Relaxed structures from a DFT study of an O vacancy in a stack of orthorhombic Hf0.5Zr0.5O2 between TiN(111) electrodes with 5.6 more O per nm²

They can include metastable forms and reference structures, such as a clean host or a free molecule. Learned potentials proposed many of the starting structures, and made any amorphous part.

A periodic cell (Hf36N60O161Ti80Zr36, net moment 0.9 μB), relaxed in HSE06:
373
Lattice="15.1531 0 0 0 10.5307 0 -0.4786 1.3889 25.1728" pbc="T T T"
Ti 10.675 2.455 0.032
Ti 10.773 7.764 0.032
Ti 12.258 10.423 0.025
Ti 7.682 2.408 0.077
Ti 1.716 2.489 0.089
Ti 3.226 5.081 0.054
Ti 9.221 5.063 0.054
Ti 12.318 5.18 0.065
Ti 7.709 7.704 0.06
Ti 1.711 7.769 0.079
Ti 3.199 10.316 0.055
Ti 9.236 10.338 0.071
N 1.676 0.725 1.126
N 10.749 0.743 1.143
N 4.71 0.763 1.126
N 13.771 0.841 1.088
N 0.193 3.437 1.098
N 6.196 3.411 1.116
N 12.25 3.436 1.052
N 1.671 5.995 1.113
N 4.717 6.046 1.142
N 10.777 5.987 1.097
N 0.142 8.682 1.079
N 6.204 8.673 1.12
N 12.292 8.688 1.094
N 7.749 0.72 1.171
N 9.187 3.334 1.18
N 3.192 3.389 1.192
N 7.753 5.988 1.15
N 13.783 6.07 1.184
N 3.171 8.647 1.195
N 9.223 8.605 1.159
Ti 13.803 9.579 2.249
Ti 6.256 1.608 2.325
Ti 9.25 1.631 2.305
Ti 0.159 1.655 2.293
Ti 3.177 1.664 2.275
Ti 12.273 1.71 2.26
Ti 1.697 4.315 2.314
Ti 7.675 4.307 2.314
Ti 10.726 4.29 2.274
Ti 13.826 4.299 2.252
Ti 0.155 6.917 2.311
Ti 3.223 6.943 2.281
Ti 6.264 6.88 2.317
Ti 9.265 6.897 2.293
Ti 12.281 6.968 2.282
Ti 4.682 9.452 2.347
Ti 1.714 9.584 2.327
Ti 7.694 9.58 2.331
Ti 10.747 9.564 2.272
Ti 4.701 4.194 2.368
N 1.673 2.539 3.53
N 10.761 2.515 3.534
N 13.787 2.554 3.509
N 0.16 5.169 3.531
N 3.193 5.156 3.55
N 12.273 5.173 3.52
N 1.665 7.799 3.526
N 10.768 7.781 3.534
N 13.791 7.818 3.52
N 0.158 10.432 3.521
N 12.285 10.446 3.51
N 4.708 2.518 3.565
N 7.721 2.499 3.567
N 6.199 5.128 3.569
N 9.217 5.143 3.559
N 4.711 7.782 3.574
N 7.725 7.764 3.562
N 3.192 10.419 3.552
N 6.2 10.391 3.566
N 9.222 10.4 3.56
Ti 10.754 0.749 4.785
Ti 1.63 0.778 4.794
Ti 4.675 0.774 4.76
Ti 13.799 0.775 4.763
Ti 0.133 3.412 4.778
Ti 3.184 3.373 4.834
Ti 9.274 3.392 4.786
Ti 12.294 3.406 4.77
Ti 1.638 6.042 4.799
Ti 4.677 6.037 4.759
Ti 7.694 5.977 4.844
Ti 10.75 6.009 4.787
Ti 13.802 6.035 4.786
Ti 3.176 8.638 4.836
Ti 9.27 8.643 4.783
Ti 0.12 8.684 4.779
Ti 12.297 8.672 4.777
Ti 7.696 0.707 4.852
Ti 6.244 3.36 4.85
Ti 6.24 8.628 4.852
N 0.151 1.684 5.945
N 3.17 1.671 5.917
N 12.263 1.698 5.924
N 1.67 4.324 5.94
N 10.763 4.313 5.898
N 13.774 4.315 5.946
N 3.181 6.938 5.923
N 0.162 6.954 5.947
N 12.266 6.962 5.931
N 1.669 9.589 5.945
N 10.761 9.581 5.891
N 13.774 9.586 5.94
N 6.182 1.591 6.01
N 9.244 1.627 5.964
N 7.759 4.237 6.012
N 4.697 4.276 5.978
N 6.186 6.85 6.009
N 9.246 6.891 5.966
N 4.695 9.543 5.97
N 7.762 9.502 6.011
Ti 1.706 2.577 7.004
Ti 10.752 2.603 7
Ti 13.792 2.57 7.028
Ti 0.149 5.199 7.043
Ti 3.179 5.233 7.018
Ti 12.214 5.207 6.986
Ti 1.712 7.836 7.01
Ti 13.803 7.839 7.03
Ti 10.759 7.875 7.003
Ti 0.149 10.466 7.036
Ti 3.193 10.502 7.017
Ti 12.223 10.476 6.981
Ti 4.669 2.5 7.109
Ti 7.725 2.464 7.07
Ti 6.192 5.064 7.113
Ti 9.269 5.144 7.096
Ti 7.729 7.734 7.072
Ti 4.685 7.775 7.105
Ti 6.194 10.335 7.106
Ti 9.275 10.404 7.099
O 1.627 0.865 8.315
O 10.755 0.856 8.256
O 3.175 3.489 8.273
O 12.308 3.499 8.303
O 1.628 6.13 8.321
O 10.752 6.137 8.267
O 3.175 8.757 8.271
O 12.316 8.777 8.279
O 4.555 0.621 8.532
O 7.528 0.583 8.515
O 13.989 0.772 8.519
O 6.366 3.199 8.509
O 9.359 3.25 8.514
O -0.048 3.4 8.518
O 7.519 5.839 8.507
O 4.55 5.885 8.528
O 13.998 6.036 8.531
O 6.376 8.475 8.521
O 9.361 8.506 8.508
O -0.055 8.67 8.533
Hf 0.47 1.758 9.774
Hf 13.456 4.395 9.769
Hf 0.465 7.02 9.783
Hf 13.456 9.654 9.759
Hf 5.873 1.533 9.884
Hf 8.038 4.168 9.87
Hf 5.86 6.79 9.884
Hf 8.019 9.434 9.852
Hf 10.613 1.922 10
Hf 3.297 4.559 10.021
Hf 10.582 7.173 10.021
Hf 3.304 9.824 10.021
O 12.077 5.767 10.623
O 12.087 11.06 10.634
O 1.837 3.161 10.659
O 9.245 5.728 10.725
O 1.836 8.428 10.66
O 4.605 3.119 10.791
O 4.612 8.393 10.793
O 12.013 8.504 10.813
O 9.301 11.047 10.758
O 1.908 0.614 10.867
O 7.242 2.545 10.919
O 12.017 3.233 10.851
O 6.636 5.151 10.896
O 1.9 5.876 10.87
O 7.237 7.791 10.924
O 6.678 10.441 10.929
O 14.504 3.169 11.126
O 14.495 8.427 11.137
O 14.574 11.06 11.127
O 9.49 3.287 11.248
O 14.566 5.805 11.15
O 9.441 8.62 11.188
O 4.435 0.659 11.254
O 4.423 5.929 11.254
Zr 13.039 1.905 12.147
Zr 3.071 2.112 12.095
Zr 10.857 4.687 12.091
Zr 3.073 7.381 12.098
Zr 10.847 10.009 12.061
Zr 0.897 4.549 12.179
Zr 13.03 7.196 12.16
Zr 0.9 9.817 12.172
O 10.663 6.798 12.256
Zr 8.456 1.688 12.413
Zr 5.442 4.337 12.427
Zr 8.465 7.009 12.416
Zr 5.437 9.617 12.443
O 1.65 3.065 13.443
O 6.863 3.134 13.446
O 11.829 3.201 13.397
O 12.384 5.643 13.385
O 7.07 5.781 13.419
O 2.107 5.851 13.436
O 1.645 8.336 13.443
O 6.883 8.402 13.431
O 11.901 8.536 13.406
O 7.022 11.033 13.446
O 12.282 10.983 13.419
O 2.091 11.111 13.44
O 4.313 2.678 13.69
O 9.639 5.216 13.741
O 4.326 7.946 13.689
O 9.594 10.55 13.655
O 14.187 2.444 13.872
O -0.202 5.063 13.918
O 14.191 7.703 13.866
O -0.246 10.357 13.875
O 9.213 2.587 14.066
O 4.697 5.255 14.086
O 9.204 7.88 14.102
O 4.674 10.524 14.1
Hf 10.901 1.607 14.619
Hf 10.921 6.872 14.572
Hf 0.706 1.568 14.711
Hf 5.819 1.642 14.737
Hf 3.017 4.248 14.667
Hf 13.249 4.188 14.676
Hf 8.088 4.255 14.72
Hf 0.706 6.831 14.706
Hf 5.838 6.899 14.727
Hf 3.005 9.51 14.675
Hf 8.085 9.54 14.726
Hf 13.24 9.491 14.69
O 11.863 2.958 15.908
O 12.165 5.599 15.864
O 11.855 8.225 15.897
O 12.164 10.857 15.93
O 1.757 2.952 15.965
O 6.787 3.01 16.004
O 2.071 5.591 15.98
O 7.111 5.636 15.976
O 1.755 8.214 15.964
O 6.797 8.278 15.992
O 2.053 10.851 15.984
O 7.11 10.914 15.983
O 9.802 6.36 16.335
O 14.822 1.04 16.445
O 9.794 1.083 16.372
O 4.122 3.726 16.413
O 14.836 6.31 16.444
O 4.118 8.981 16.414
O 14.252 8.954 16.431
O 4.755 1.138 16.505
O 9.15 3.743 16.459
O 14.238 3.684 16.453
O 4.765 6.403 16.497
O 9.142 9.035 16.48
Zr 13.189 1.95 17.23
Zr 10.809 4.622 17.176
Zr 13.197 7.23 17.195
Zr 10.796 9.873 17.234
Zr 3.11 1.989 17.299
Zr 8.189 1.981 17.254
Zr 0.711 4.589 17.28
Zr 5.74 4.623 17.282
Zr 3.106 7.238 17.276
Zr 8.205 7.231 17.256
Zr 0.701 9.863 17.298
Zr 5.737 9.88 17.265
O 12.168 5.892 18.427
O 11.822 3.257 18.464
O 7.113 5.943 18.536
O 11.842 8.515 18.462
O 7.128 11.189 18.529
O 12.164 11.161 18.528
O 1.753 3.299 18.577
O 6.804 3.309 18.57
O 2.062 5.923 18.572
O 1.762 8.567 18.567
O 6.77 8.565 18.579
O 2.056 11.201 18.582
O 14.242 2.567 18.936
O 9.756 5.233 18.87
O 14.246 7.875 18.921
O 4.146 2.627 19.017
O 9.182 2.591 18.982
O -0.332 5.23 18.973
O 4.719 5.243 19.022
O 4.112 7.856 19.027
O 9.194 7.865 18.959
O -0.324 10.487 19.019
O 4.709 10.496 18.981
O 9.776 10.487 18.966
Hf 13.145 4.303 19.717
Hf 10.863 6.928 19.742
Hf 0.691 1.702 19.828
Hf 5.808 1.697 19.774
Hf 10.83 1.697 19.779
Hf 8.18 4.339 19.814
Hf 0.684 6.969 19.786
Hf 5.768 6.957 19.81
Hf 13.153 9.547 19.769
Hf 3.113 9.575 19.842
Hf 8.149 9.565 19.804
Hf 3.094 4.339 19.869
O 12.124 5.622 20.944
O 11.848 3.002 21.042
O 11.805 8.287 21.019
O 6.983 5.626 21.071
O 7.092 10.885 21.088
O 12.187 10.957 21.137
O 1.719 3.011 21.169
O 6.784 3.001 21.158
O 2.108 5.683 21.2
O 6.8 8.246 21.194
O 1.71 8.298 21.164
O 2.121 10.903 21.181
O 9.639 6.259 21.299
O 14.22 3.658 21.351
O -0.357 6.366 21.414
O 14.172 8.981 21.419
O 4.727 11.578 21.415
O 9.721 11.56 21.413
O 4.134 3.673 21.549
O 9.217 3.656 21.456
O 4.191 8.848 21.514
O 9.199 8.913 21.477
O -0.308 11.563 21.53
Zr 8.182 1.959 22.246
Zr 10.802 9.853 22.225
Zr 3.148 1.969 22.261
Zr 13.279 2.09 22.334
Zr 10.826 4.712 22.327
Zr 3.236 7.118 22.264
Zr 8.175 7.151 22.289
Zr 0.612 9.803 22.266
Zr 5.67 4.741 22.417
Zr 0.439 4.75 22.395
Zr 5.684 9.985 22.423
Zr 13.243 7.299 22.547
O 11.678 6.323 23.335
O 14.051 5.523 23.611
O 11.917 8.872 23.645
O 11.861 3.231 23.72
O 4.22 5.752 23.729
O 7.014 5.874 23.726
O -0.275 3.066 23.831
O 9.587 5.266 23.843
O -0.218 8.4 23.806
O 4.233 10.947 23.837
O 7.14 11.042 23.77
O 5.729 3.195 23.901
O 5.742 8.489 23.902
O 1.245 10.868 23.931
O 13.337 11.233 23.895
O 8.658 2.819 24.014
O 2.749 2.939 24.003
O 1.439 5.619 23.963
O 2.763 8.228 23.978
O 8.724 8.155 23.985
O 10.225 10.878 23.979
Ti 13.382 4.001 25.073
Ti -0.382 6.633 25.113
Ti 5.702 6.651 25.13
Ti 13.313 9.122 25.088
Ti -0.314 11.867 25.134
Ti 5.735 11.897 25.136
Ti 4.205 3.991 25.151
Ti 4.171 9.258 25.152
